Relaxed structures: P213 RhSi(100) on F-43m SiC(100)

4 cells of RhSi(100) on 10 of SiC(100), with [010] along [02-1]; the film is strained by +4.0% and +4.0% in the plane and −2.7% along its normal. The learned potential PET-MAD placed the film on the substrate, for up to three pairs of terminations. DFT then relaxed up to 6 Å on each side of the interface, with the rest of the substrate held and the rest of the film rigid, and the same atoms of each slab alone.

The interface (90 C, 40 Rh and 130 Si atoms), relaxed in r2SCAN+rVV10:
260
Lattice="-3.0762 9.2285 0 -9.2285 -3.0762 0 0 0 44.8" pbc="T T F"
Si -7.7 -1.528 7
Si -4.624 1.548 7
Si -7.7 4.625 7
Si -1.548 4.625 7
Si -4.624 7.701 7
C -7.69 -2.406 8.64
C -7.691 -0.663 8.643
C -4.614 0.67 8.64
C -10.767 2.413 8.643
C -4.614 2.413 8.643
C -7.69 3.746 8.64
C -1.538 3.746 8.64
C -7.691 5.489 8.643
C -4.614 6.822 8.64
C -4.614 8.565 8.643
Si -9.229 -3.072 9.58
Si -9.23 0.002 9.58
Si -6.152 0.005 9.58
Si -3.078 0.002 9.58
Si -9.229 3.081 9.58
Si -6.154 3.078 9.58
Si -3.076 3.081 9.58
Si -9.23 6.155 9.58
Si -6.152 6.157 9.58
Si -3.078 6.155 9.58
C -9.31 -1.535 10.686
C -6.07 -1.535 10.684
C -9.147 1.541 10.684
C -6.234 1.541 10.686
C -2.994 1.541 10.684
C -9.31 4.617 10.686
C -6.07 4.617 10.684
C -3.158 4.617 10.686
C -6.234 7.693 10.686
C -2.994 7.693 10.684
Si -7.691 -1.536 11.747
Si -4.615 1.541 11.747
Si -7.691 4.617 11.747
Si -1.539 4.617 11.747
Si -4.615 7.693 11.747
Si -4.615 -1.536 11.817
Si -7.691 1.54 11.817
Si -1.538 1.54 11.817
Si -10.767 4.616 11.817
Si -4.615 4.616 11.817
C -7.691 -0.013 12.867
C -4.615 0.017 12.866
C -1.538 -0.013 12.867
C -10.767 3.063 12.867
C -7.691 3.093 12.866
C -4.615 3.063 12.867
C -1.538 3.093 12.866
C -7.691 6.139 12.867
C -10.767 6.169 12.866
C -4.615 6.169 12.866
Si -9.229 0 13.952
Si -6.152 0 13.952
Si -3.076 0 13.952
Si 0 0 13.952
Si -9.229 3.076 13.952
Si -6.152 3.076 13.952
Si -3.076 3.076 13.952
Si -9.229 6.152 13.952
Si -6.152 6.152 13.952
Si -3.076 6.152 13.952
C -9.229 -1.538 15.04
C -6.152 -1.538 15.04
C -9.229 1.538 15.04
C -6.152 1.538 15.04
C -3.076 1.538 15.04
C -9.229 4.614 15.04
C -6.152 4.614 15.04
C -3.076 4.614 15.04
C -6.152 7.69 15.04
C -3.076 7.69 15.04
Si -7.69 -1.538 16.128
Si -4.614 -1.538 16.128
Si -7.69 1.538 16.128
Si -4.614 1.538 16.128
Si -1.538 1.538 16.128
Si -10.767 4.614 16.128
Si -7.69 4.614 16.128
Si -4.614 4.614 16.128
Si -1.538 4.614 16.128
Si -4.614 7.69 16.128
C -7.69 0 17.215
C -4.614 0 17.215
C -1.538 0 17.215
C -10.767 3.076 17.215
C -7.69 3.076 17.215
C -4.614 3.076 17.215
C -1.538 3.076 17.215
C -10.767 6.152 17.215
C -7.69 6.152 17.215
C -4.614 6.152 17.215
Si -9.229 0 18.303
Si -6.152 0 18.303
Si -3.076 0 18.303
Si 0 0 18.303
Si -9.229 3.076 18.303
Si -6.152 3.076 18.303
Si -3.076 3.076 18.303
Si -9.229 6.152 18.303
Si -6.152 6.152 18.303
Si -3.076 6.152 18.303
C -9.229 -1.538 19.39
C -6.152 -1.538 19.39
C -9.229 1.538 19.39
C -6.152 1.538 19.39
C -3.076 1.538 19.39
C -9.229 4.614 19.39
C -6.152 4.614 19.39
C -3.076 4.614 19.39
C -6.152 7.69 19.39
C -3.076 7.69 19.39
Si -7.69 -1.538 20.478
Si -4.614 -1.538 20.478
Si -7.69 1.538 20.478
Si -4.614 1.538 20.478
Si -1.538 1.538 20.478
Si -10.767 4.614 20.478
Si -7.69 4.614 20.478
Si -4.614 4.614 20.478
Si -1.538 4.614 20.478
Si -4.614 7.69 20.478
C -7.691 0.001 21.566
C -4.611 0.004 21.571
C -1.537 0.001 21.562
C -10.761 3.076 21.566
C -7.691 3.071 21.565
C -4.613 3.072 21.575
C -1.536 3.076 21.567
C -4.609 6.15 21.565
C -10.771 6.153 21.564
C -7.693 6.158 21.562
Si -6.152 6.153 22.645
Si -9.227 0.001 22.655
Si -6.155 0.008 22.657
Si -3.067 -0.001 22.657
Si -9.224 3.082 22.658
Si -6.16 3.072 22.66
Si -3.068 3.065 22.661
Si -3.067 6.15 22.651
Si -9.233 6.16 22.65
Si -3.08 9.225 22.651
C -9.243 -1.54 23.739
C -6.161 -1.525 23.731
C -9.227 4.623 23.731
C -6.186 4.617 23.719
C -3.066 4.608 23.738
C -6.129 7.692 23.734
C -3.073 7.687 23.745
C -9.208 1.538 23.759
C -6.147 1.537 23.761
C -3.061 1.525 23.767
Si -7.712 -1.51 24.815
Si -10.752 1.538 24.818
Si -10.754 4.639 24.816
Si -4.656 4.605 24.776
Si -4.598 7.628 24.848
Si -7.676 7.677 24.797
Si -4.604 1.528 24.857
Si -1.525 1.497 24.852
Si -7.665 1.574 24.875
Si -7.705 4.67 24.856
C -4.65 3.084 25.844
C -7.702 0.016 25.939
C -4.57 -0.03 25.901
C -10.743 3.088 25.886
C -4.64 6.092 25.884
C -10.752 6.188 25.877
C -7.696 6.195 25.904
C -1.49 -0.065 26
C -7.695 3.145 25.96
C -1.516 3.058 25.952
Si -3.094 -0.527 26.941
Si -3.185 3.377 26.939
Si -3.144 5.773 26.901
Si -9.208 6.561 26.945
Si -6.111 -0.175 26.999
Si -9.244 3.06 27.007
Si -6.108 3.449 27.027
Si -9.204 0.231 27.062
Si -12.178 6.009 27.093
Rh -6.129 5.986 27.422
Rh -1.736 1.645 27.777
Rh -11.348 4.15 28.362
Rh -6.215 1.629 28.619
Si -9.066 4.976 28.829
Rh -9.227 1.816 28.947
Rh -7.731 -2.379 28.997
Si -3.867 1.441 28.966
Rh -4.641 3.949 29.009
Si -4.377 6.627 29.023
Rh -3.001 -0.837 29.202
Si -7.762 0.012 29.266
Si -1.608 3.226 29.571
Si -7.226 6.615 30.235
Rh -7.311 4.169 30.258
Rh -5.665 -0.645 30.402
Rh -0.98 1.002 30.442
Si -11.726 5.153 30.438
Rh -2.555 5.356 30.401
Si -5.559 2.375 30.693
Si -9.47 3.069 31.101
Rh -3.24 2.741 31.246
Si -4.765 4.89 31.23
Si -7.934 -1.407 31.28
Si -3.176 0.212 31.295
Rh -7.697 1.364 31.324
Rh -9.336 5.961 31.317
Rh -4.575 7.508 31.36
Rh -6.642 5.767 32.525
Si -5.245 -1.421 32.599
Si -0.651 0.172 32.64
Rh -5.093 1.119 32.645
Si -6.926 3.311 32.61
Rh -11.195 4.155 32.559
Si -2.154 4.646 32.629
Rh -9.757 -0.351 32.664
Si -7.531 0.381 33.48
Si -2.916 1.919 33.48
Si -9.069 4.995 33.48
Si -4.454 6.533 33.48
Rh -7.705 -2.31 33.565
Rh -3.09 -0.772 33.565
Rh -9.243 2.304 33.565
Rh -4.628 3.842 33.565
Rh -5.674 -0.557 34.821
Rh -1.059 0.981 34.821
Rh -7.212 4.057 34.821
Rh -2.598 5.595 34.821
Si -10.134 0.457 34.898
Si -5.52 1.995 34.898
Si -11.672 5.071 34.898
Si -7.058 6.609 34.898
Si -7.885 -1.282 35.722
Si -3.271 0.256 35.722
Rh -7.705 1.268 35.704
Rh -3.09 2.806 35.704
Si -9.423 3.332 35.722
Si -4.809 4.87 35.722
Rh -9.243 5.882 35.704
Rh -4.628 7.42 35.704
Rh -9.812 -0.368 37.101
Rh -5.198 1.17 37.101
Rh -11.351 4.246 37.101
Rh -6.736 5.784 37.101
Si -5.224 -1.372 37.24
Si -0.61 0.166 37.24
Si -6.762 3.242 37.24
Si -2.148 4.78 37.24
Rh -7.526 -2.165 37.825
Rh -2.912 -0.627 37.825
Rh -9.065 2.449 37.825
Rh -4.45 3.987 37.825
Si -7.497 0.257 37.862
Si -2.883 1.796 37.862
Si -9.035 4.872 37.862
Si -4.421 6.41 37.862

The strained slab of P213 RhSi(100) alone (40 Rh and 40 Si atoms), relaxed in r2SCAN+rVV10:
80
Lattice="-3.0762 9.2285 0 -9.2285 -3.0762 0 0 0 23.04" pbc="T T F"
Si -5.864 -1.888 6.77
Si -1.25 -0.351 6.77
Rh -5.931 0.819 6.762
Rh -1.317 2.357 6.762
Si -7.403 2.725 6.77
Si -2.788 4.263 6.77
Rh -7.47 5.434 6.762
Rh -2.855 6.971 6.762
Si -8.259 0.066 7.323
Si -3.645 1.604 7.323
Si -9.798 4.68 7.323
Si -5.184 6.218 7.323
Rh -8.256 -2.518 7.451
Rh -3.642 -0.98 7.451
Rh -9.794 2.097 7.45
Rh -5.18 3.635 7.45
Rh -6.292 -0.941 8.899
Rh -1.678 0.597 8.899
Si -6.162 1.73 8.879
Si -1.548 3.268 8.879
Rh -7.83 3.673 8.898
Rh -3.216 5.212 8.898
Si -7.7 6.344 8.879
Si -3.086 7.882 8.879
Si -8.52 -1.671 9.673
Si -3.906 -0.133 9.674
Rh -8.413 0.961 9.721
Rh -3.798 2.499 9.721
Si -10.058 2.943 9.673
Si -5.444 4.481 9.673
Rh -9.951 5.575 9.721
Rh -5.336 7.113 9.721
Si -5.907 -1.78 11.12
Si -1.293 -0.241 11.12
Rh -5.762 0.843 11.063
Rh -1.147 2.381 11.063
Si -7.446 2.835 11.12
Si -2.831 4.373 11.12
Rh -7.3 5.457 11.062
Rh -2.686 6.995 11.062
Si -8.159 0.082 11.931
Si -3.545 1.62 11.931
Si -9.697 4.696 11.931
Si -5.083 6.234 11.931
Rh -8.333 -2.609 12.016
Rh -3.719 -1.071 12.016
Rh -9.871 2.005 12.016
Rh -5.257 3.543 12.016
Rh -6.302 -0.856 13.272
Rh -1.688 0.682 13.272
Si -6.148 1.696 13.349
Si -1.534 3.234 13.349
Rh -7.84 3.758 13.272
Rh -3.226 5.296 13.272
Si -7.686 6.31 13.349
Si -3.072 7.848 13.349
Si -8.513 -1.581 14.172
Si -3.899 -0.043 14.172
Rh -8.333 0.969 14.155
Rh -3.719 2.507 14.155
Si -10.052 3.033 14.172
Si -5.437 4.571 14.172
Rh -9.871 5.583 14.155
Rh -5.257 7.121 14.155
Rh -5.827 0.871 15.551
Rh -1.213 2.409 15.551
Rh -7.365 5.485 15.551
Rh -2.751 7.023 15.551
Si -5.853 -1.671 15.69
Si -1.238 -0.133 15.69
Si -7.391 2.943 15.69
Si -2.776 4.481 15.69
Rh -8.155 -2.464 16.276
Rh -3.541 -0.926 16.276
Si -8.125 -0.042 16.313
Si -3.511 1.497 16.313
Rh -9.693 2.15 16.276
Rh -5.079 3.688 16.276
Si -9.663 4.573 16.313
Si -5.049 6.111 16.313

The interface (90 C, 40 Rh and 130 Si atoms), relaxed in r2SCAN+rVV10:
260
Lattice="-3.0762 9.2285 0 -9.2285 -3.0762 0 0 0 44.8" pbc="T T F"
C -4.616 0.035 7.224
C -7.692 3.111 7.224
C -1.539 3.111 7.224
C -10.768 6.187 7.224
C -4.616 6.187 7.224
Si -9.495 0.005 8.382
Si -5.89 0.003 8.383
Si -3.343 0.005 8.382
Si -8.966 3.08 8.383
Si -6.419 3.081 8.382
Si -2.813 3.08 8.383
Si -12.042 6.156 8.383
Si -9.495 6.157 8.382
Si -5.89 6.156 8.383
Si -3.343 6.157 8.382
C -9.232 -1.535 9.432
C -6.149 -1.536 9.432
C -9.225 1.54 9.432
C -6.156 1.541 9.432
C -3.073 1.54 9.432
C -9.232 4.617 9.432
C -6.149 4.617 9.432
C -3.08 4.617 9.432
C -6.156 7.693 9.432
C -3.073 7.693 9.432
Si -7.69 -1.525 10.53
Si -7.69 1.529 10.533
Si -1.538 1.529 10.533
Si -10.766 1.551 10.53
Si -4.614 1.551 10.53
Si -10.766 4.606 10.533
Si -7.69 4.627 10.53
Si -4.614 4.605 10.533
Si -7.69 7.682 10.533
Si -4.614 7.704 10.53
C -7.69 0.002 11.611
C -4.616 0.002 11.605
C -1.538 0.002 11.611
C -10.767 3.078 11.611
C -7.692 3.078 11.605
C -4.614 3.078 11.611
C -1.54 3.078 11.605
C -10.768 6.154 11.605
C -7.69 6.154 11.611
C -4.616 6.154 11.605
Si -9.23 0 12.701
Si -6.152 0 12.702
Si -3.078 0 12.701
Si 0 0 12.702
Si -9.228 3.077 12.702
Si -6.154 3.076 12.701
Si -3.076 3.077 12.702
Si -9.23 6.153 12.701
Si -6.152 6.153 12.702
Si -3.078 6.153 12.701
C -9.229 -1.538 13.781
C -6.152 -1.538 13.781
C -9.229 1.538 13.781
C -6.152 1.538 13.781
C -3.076 1.538 13.781
C -9.229 4.614 13.781
C -6.152 4.614 13.781
C -3.076 4.614 13.781
C -6.152 7.69 13.781
C -3.076 7.69 13.781
Si -7.69 -1.538 14.868
Si -4.614 -1.538 14.868
Si -7.69 1.538 14.868
Si -4.614 1.538 14.868
Si -1.538 1.538 14.868
Si -10.767 4.614 14.868
Si -7.69 4.614 14.868
Si -4.614 4.614 14.868
Si -1.538 4.614 14.868
Si -4.614 7.69 14.868
C -7.69 0 15.956
C -4.614 0 15.956
C -1.538 0 15.956
C -10.767 3.076 15.956
C -7.69 3.076 15.956
C -4.614 3.076 15.956
C -1.538 3.076 15.956
C -10.767 6.152 15.956
C -7.69 6.152 15.956
C -4.614 6.152 15.956
Si -9.229 0 17.043
Si -6.152 0 17.043
Si -3.076 0 17.043
Si 0 0 17.043
Si -9.229 3.076 17.043
Si -6.152 3.076 17.043
Si -3.076 3.076 17.043
Si -9.229 6.152 17.043
Si -6.152 6.152 17.043
Si -3.076 6.152 17.043
C -9.229 -1.538 18.131
C -6.152 -1.538 18.131
C -9.229 1.538 18.131
C -6.152 1.538 18.131
C -3.076 1.538 18.131
C -9.229 4.614 18.131
C -6.152 4.614 18.131
C -3.076 4.614 18.131
C -6.152 7.69 18.131
C -3.076 7.69 18.131
Si -7.69 -1.538 19.219
Si -4.614 -1.538 19.219
Si -7.69 1.538 19.219
Si -4.614 1.538 19.219
Si -1.538 1.538 19.219
Si -10.767 4.614 19.219
Si -7.69 4.614 19.219
Si -4.614 4.614 19.219
Si -1.538 4.614 19.219
Si -4.614 7.69 19.219
C -7.69 0 20.306
C -4.614 0 20.306
C -1.538 0 20.306
C -10.767 3.076 20.306
C -7.69 3.076 20.306
C -4.614 3.076 20.306
C -1.538 3.076 20.306
C -10.767 6.152 20.306
C -7.69 6.152 20.306
C -4.614 6.152 20.306
Si -9.22 0.009 21.386
Si -6.158 -0.01 21.391
Si -3.072 -0.013 21.39
Si -9.225 3.086 21.413
Si -6.166 3.08 21.391
Si -3.078 3.087 21.387
Si -12.295 6.146 21.391
Si -9.231 6.146 21.412
Si -6.153 6.141 21.4
Si -3.076 6.158 21.4
C -9.187 -1.536 22.444
C -6.194 1.536 22.449
C -3.071 1.539 22.445
C -6.147 -1.545 22.498
C -9.226 1.542 22.486
C -9.231 4.621 22.533
C -6.176 4.604 22.498
C -3.101 4.625 22.483
C -6.126 7.671 22.485
C -3.064 7.693 22.498
Si -4.649 1.536 23.473
Si -1.492 1.548 23.483
Si -7.691 -1.514 23.592
Si -7.698 1.527 23.6
Si -10.777 4.624 23.629
Si -7.691 4.611 23.644
Si -4.647 4.612 23.585
Si -1.553 4.627 23.55
Si -7.658 7.662 23.565
Si -4.593 7.667 23.596
C -4.612 0.023 24.519
C -1.514 3.06 24.539
C -1.493 0.025 24.594
C -4.652 3.034 24.601
C -7.694 -0.002 24.742
C -7.726 3.039 24.729
C -10.796 3.073 24.677
C -4.628 6.12 24.726
C -10.752 6.21 24.733
C -7.647 6.157 24.73
Si -3.087 0.263 25.568
Si -3.053 2.796 25.58
Si -9.25 -2.886 25.711
Si -6.033 -0.066 25.709
Si -6.144 2.927 25.708
Si -9.332 0.129 25.795
Si -3.078 5.843 25.78
Si -9.32 3.054 25.869
Si -9.182 6.214 25.86
Si -6.113 6.393 25.907
C -2.941 4.224 26.733
C -6.202 8.055 26.718
C -6.037 1.423 26.814
C -9.17 4.638 26.817
C -9.605 -1.362 26.86
Rh -5.222 -1.476 27.546
Rh -10.153 1.602 27.585
Si -3.207 6.952 27.788
Si -7.74 4.911 27.923
Rh -0.013 0.036 28.03
Si -1.848 1.796 27.979
Rh -6.17 3.119 28.027
Si -6.575 0.324 28.162
Si -3.921 4.047 28.286
Si -2.442 -0.741 28.36
Rh -5.561 5.769 28.553
Si -7.065 -2.303 28.721
Rh -4.14 1.082 28.743
Rh -8.744 -0.422 28.846
Si -8.435 2.447 28.832
Rh -10.296 4.311 28.781
Rh -2.245 3.06 29.889
Si -1.88 5.456 29.98
Rh -8.133 6.05 30.014
Rh -3.839 7.6 30.013
Si -4.969 -0.684 30.106
Rh -6.636 1.42 30.213
Si -6.5 4.092 30.198
Si -0.433 0.925 30.255
Si -4.29 2.163 30.938
Si -5.859 6.697 30.898
Si -8.873 0.648 30.992
Rh -4.116 4.933 31.014
Si -10.378 5.268 30.975
Rh -7.185 -1.319 31.059
Rh -2.593 0.35 31.106
Rh -8.733 3.368 31.076
Rh -4.547 -1.495 32.307
Rh -10.756 1.56 32.252
Rh -6.081 3.178 32.349
Rh -12.247 6.16 32.322
Si -6.271 0.535 32.426
Si -1.737 2.168 32.37
Si -7.817 5.211 32.382
Si -3.234 6.742 32.357
Si -7.022 -2.225 33.22
Si -2.408 -0.687 33.22
Si -8.56 2.39 33.22
Si -3.946 3.928 33.22
Rh -8.734 -0.302 33.305
Rh -4.12 1.236 33.305
Rh -10.272 4.312 33.305
Rh -5.658 5.851 33.305
Si -5.011 -0.611 34.639
Si -0.397 0.927 34.639
Rh -6.703 1.451 34.561
Rh -2.089 2.989 34.561
Si -6.549 4.003 34.639
Si -1.935 5.541 34.639
Rh -8.241 6.065 34.561
Rh -3.627 7.603 34.561
Rh -7.196 -1.338 35.444
Rh -2.582 0.2 35.444
Rh -8.734 3.276 35.444
Rh -4.12 4.814 35.444
Si -8.915 0.727 35.462
Si -4.3 2.265 35.462
Si -10.453 5.341 35.462
Si -5.838 6.879 35.462
Rh -4.69 -1.436 36.841
Rh -0.075 0.102 36.841
Rh -6.228 3.178 36.841
Rh -1.614 4.716 36.841
Si -6.254 0.636 36.98
Si -1.639 2.174 36.98
Si -7.792 5.25 36.98
Si -3.178 6.789 36.98
Rh -8.556 -0.157 37.565
Rh -3.942 1.381 37.565
Si -8.527 2.266 37.602
Si -3.912 3.804 37.602
Rh -10.094 4.457 37.565
Rh -5.48 5.995 37.565
Si -10.065 6.88 37.602
Si -5.45 8.418 37.602
